Relaxed structures: I4/mcm Pt3Ge(101) on Fm-3m Xe(111)

4 cells of Pt3Ge(101) on 7 of Xe(111), with [010] along [2-31]; the film is strained by +3.8% and +2.2% in the plane and −3.4% along its normal. The learned potential PET-MAD placed the film on the substrate, for up to three pairs of terminations. DFT then relaxed up to 6 Å on each side of the interface, with the rest of the substrate held and the rest of the film rigid, and the same atoms of each slab alone.

The interface (24 Ge, 72 Pt and 42 Xe atoms), relaxed in r2SCAN+rVV10:
138
Lattice="-2.1641 11.2449 0 -8.6563 -7.4966 0 0 0 46.08" pbc="T T F"
Xe -8.665 -2.508 6.648
Xe -4.337 -2.508 6.648
Xe -6.501 1.241 6.648
Xe -2.173 1.241 6.648
Xe -8.665 4.989 6.648
Xe -4.337 4.989 6.648
Xe -2.173 8.737 6.648
Xe -8.668 -4.999 10.261
Xe -6.504 -1.25 10.261
Xe -2.176 -1.25 10.261
Xe -8.668 2.498 10.261
Xe -4.34 2.498 10.261
Xe -6.504 6.246 10.261
Xe -2.176 6.246 10.261
Xe -6.492 -3.748 13.871
Xe -8.656 0 13.871
Xe -4.328 0 13.871
Xe 0 0 13.871
Xe -6.492 3.748 13.871
Xe -2.164 3.748 13.871
Xe -4.328 7.497 13.871
Xe -8.656 -2.499 17.405
Xe -4.328 -2.499 17.405
Xe -6.492 1.249 17.405
Xe -2.164 1.249 17.405
Xe -8.656 4.998 17.405
Xe -4.328 4.998 17.405
Xe -2.164 8.746 17.405
Xe -8.69 -5.021 21.018
Xe -6.522 -1.319 20.992
Xe -2.148 -1.294 20.953
Xe -8.648 2.452 20.989
Xe -2.139 6.13 21.001
Xe -4.299 2.47 21.117
Xe -6.508 6.175 21.068
Xe -0.046 -0.034 24.481
Xe -4.186 7.459 24.494
Xe -6.578 -3.8 24.589
Xe -4.34 -0.21 24.575
Xe -8.622 0.008 24.578
Xe -6.557 3.729 24.759
Xe -2.29 3.605 25.143
Pt -2.742 3.111 28.008
Pt -6.961 -0.383 28.057
Ge -4.668 1.603 28.065
Ge -9.888 3.566 28.112
Pt -8.081 5.209 28.063
Ge -5.689 7.286 28.057
Pt -3.812 8.842 28.058
Ge -8.761 -2.051 28.162
Pt -8.393 -4.577 28.277
Pt -4.072 -0.85 28.26
Pt -9.476 1.079 28.257
Pt -5.207 4.796 28.255
Pt -5.865 -3.066 28.459
Pt -1.459 0.638 28.486
Pt -6.974 2.56 28.453
Pt -2.531 6.333 28.492
Ge -2.473 -0.942 30.138
Ge -3.57 4.703 30.082
Ge -6.786 -4.665 30.166
Pt -5.382 0.585 30.217
Ge -7.871 0.965 30.163
Pt -1.117 4.336 30.164
Pt -6.456 6.25 30.198
Pt -2.158 9.983 30.183
Pt -7.331 -1.6 30.45
Pt -2.976 2.167 30.459
Pt -8.374 4.042 30.482
Pt -4.021 7.786 30.508
Pt -8.881 -5.988 30.795
Pt -4.584 -2.24 30.805
Pt -9.941 -0.373 30.8
Pt -5.639 3.363 30.777
Pt -7.793 -3.64 32.182
Pt -3.421 0.104 32.175
Pt -8.871 1.986 32.185
Pt -4.505 5.698 32.162
Ge -5.687 -1.061 32.648
Ge -1.385 2.669 32.612
Ge -6.771 4.546 32.62
Ge -2.461 8.289 32.614
Pt -5.083 -4.232 32.689
Pt -0.741 -0.483 32.691
Pt -6.164 1.4 32.691
Pt -1.825 5.135 32.686
Pt -8.201 -0.699 32.925
Pt -3.873 3.049 32.925
Pt -9.283 4.923 32.925
Pt -4.954 8.672 32.925
Pt -6.446 -2.588 34.411
Pt -2.118 1.16 34.411
Pt -7.528 3.035 34.411
Pt -3.2 6.783 34.411
Ge -8.935 -2.192 34.746
Ge -4.607 1.556 34.746
Ge -10.017 3.43 34.746
Ge -5.689 7.178 34.746
Pt -8.458 -4.677 34.751
Pt -4.13 -0.928 34.751
Pt -9.54 0.946 34.751
Pt -5.212 4.694 34.751
Pt -6.848 0.376 35.214
Pt -2.52 4.125 35.214
Pt -7.931 5.999 35.214
Pt -3.602 9.747 35.214
Pt -4.762 -2.926 36.574
Pt -0.433 0.823 36.574
Pt -5.844 2.697 36.574
Pt -1.516 6.445 36.574
Pt -7.439 -1.744 36.81
Pt -3.111 2.004 36.81
Pt -8.521 3.878 36.81
Pt -4.193 7.627 36.81
Pt -9.307 -3.978 37.237
Pt -4.978 -0.229 37.237
Pt -10.389 1.645 37.237
Pt -6.061 5.393 37.237
Ge -6.818 -4.236 37.257
Ge -2.49 -0.488 37.257
Ge -7.9 1.386 37.257
Ge -3.572 5.134 37.257
Pt -7.748 -5.88 38.881
Pt -3.42 -2.131 38.881
Pt -8.83 -0.257 38.881
Pt -4.502 3.491 38.881
Pt -5.193 -4.34 39.106
Pt -0.865 -0.592 39.106
Pt -6.275 1.282 39.106
Pt -1.947 5.031 39.106
Pt -7.605 -2.747 39.297
Pt -3.277 1.001 39.297
Pt -8.687 2.876 39.297
Pt -4.359 6.624 39.297
Ge -5.752 -1.188 39.394
Ge -1.423 2.56 39.394
Ge -6.833 4.434 39.394
Ge -2.505 8.183 39.394

The strained slab of I4/mcm Pt3Ge(101) alone (24 Ge and 72 Pt atoms), relaxed in r2SCAN+rVV10:
96
Lattice="-2.1641 11.2449 0 -8.6563 -7.4966 0 0 0 25.6" pbc="T T F"
Ge -8.891 -2.063 7.168
Pt -7.053 -0.461 7.182
Ge -4.563 1.685 7.168
Pt -2.724 3.286 7.182
Ge -9.97 3.56 7.17
Pt -8.132 5.163 7.182
Ge -5.647 7.306 7.167
Pt -3.808 8.907 7.182
Pt -8.417 -4.542 7.369
Pt -4.091 -0.794 7.368
Pt -9.5 1.08 7.369
Pt -5.171 4.828 7.369
Pt -5.839 -3.052 7.576
Pt -1.509 0.697 7.577
Pt -6.92 2.571 7.576
Pt -2.593 6.319 7.577
Ge -6.806 -4.645 9.246
Ge -2.479 -0.896 9.244
Ge -7.889 0.978 9.245
Ge -3.56 4.725 9.245
Pt -5.41 0.632 9.291
Pt -1.081 4.38 9.291
Pt -6.491 6.253 9.292
Pt -2.165 10.002 9.291
Pt -7.285 -1.583 9.606
Pt -2.958 2.165 9.605
Pt -8.37 4.039 9.604
Pt -4.039 7.787 9.606
Pt -8.874 -5.984 9.89
Pt -4.544 -2.236 9.889
Pt -9.954 -0.362 9.889
Pt -5.629 3.387 9.89
Pt -7.796 -3.641 11.293
Pt -3.468 0.106 11.292
Pt -8.879 1.981 11.293
Pt -4.549 5.729 11.293
Ge -5.723 -1.075 11.715
Ge -1.395 2.673 11.716
Ge -6.805 4.548 11.716
Ge -2.477 8.296 11.715
Pt -5.096 -4.223 11.8
Pt -0.768 -0.475 11.799
Pt -6.178 1.399 11.799
Pt -1.849 5.148 11.799
Pt -8.224 -0.688 12.036
Pt -3.896 3.061 12.036
Pt -9.306 4.935 12.036
Pt -4.978 8.683 12.036
Pt -6.47 -2.576 13.522
Pt -2.141 1.172 13.522
Pt -7.551 3.046 13.522
Pt -3.223 6.794 13.522
Pt -8.481 -4.665 13.862
Ge -8.959 -2.181 13.857
Pt -4.153 -0.917 13.862
Pt -9.563 0.957 13.862
Ge -4.63 1.567 13.857
Ge -10.041 3.442 13.857
Pt -5.235 4.706 13.862
Ge -5.712 7.19 13.857
Pt -6.872 0.388 14.325
Pt -2.544 4.136 14.325
Pt -7.954 6.01 14.325
Pt -3.626 9.759 14.325
Pt -4.785 -2.914 15.685
Pt -0.457 0.834 15.685
Pt -5.867 2.708 15.685
Pt -1.539 6.457 15.685
Pt -7.462 -1.733 15.921
Pt -3.134 2.016 15.921
Pt -8.544 3.89 15.921
Pt -4.216 7.638 15.921
Pt -9.33 -3.966 16.348
Pt -5.002 -0.218 16.348
Pt -10.412 1.656 16.348
Pt -6.084 5.405 16.348
Ge -6.841 -4.225 16.368
Ge -2.513 -0.477 16.368
Ge -7.923 1.398 16.368
Ge -3.595 5.146 16.368
Pt -7.771 -5.868 17.992
Pt -3.443 -2.12 17.992
Pt -8.853 -0.246 17.992
Pt -4.525 3.503 17.992
Pt -5.216 -4.328 18.217
Pt -0.888 -0.58 18.217
Pt -6.298 1.294 18.217
Pt -1.97 5.042 18.217
Pt -7.628 -2.735 18.409
Pt -3.3 1.013 18.409
Pt -8.71 2.887 18.409
Pt -4.382 6.635 18.409
Ge -5.775 -1.177 18.505
Ge -1.447 2.572 18.505
Ge -6.857 4.446 18.505
Ge -2.529 8.194 18.505
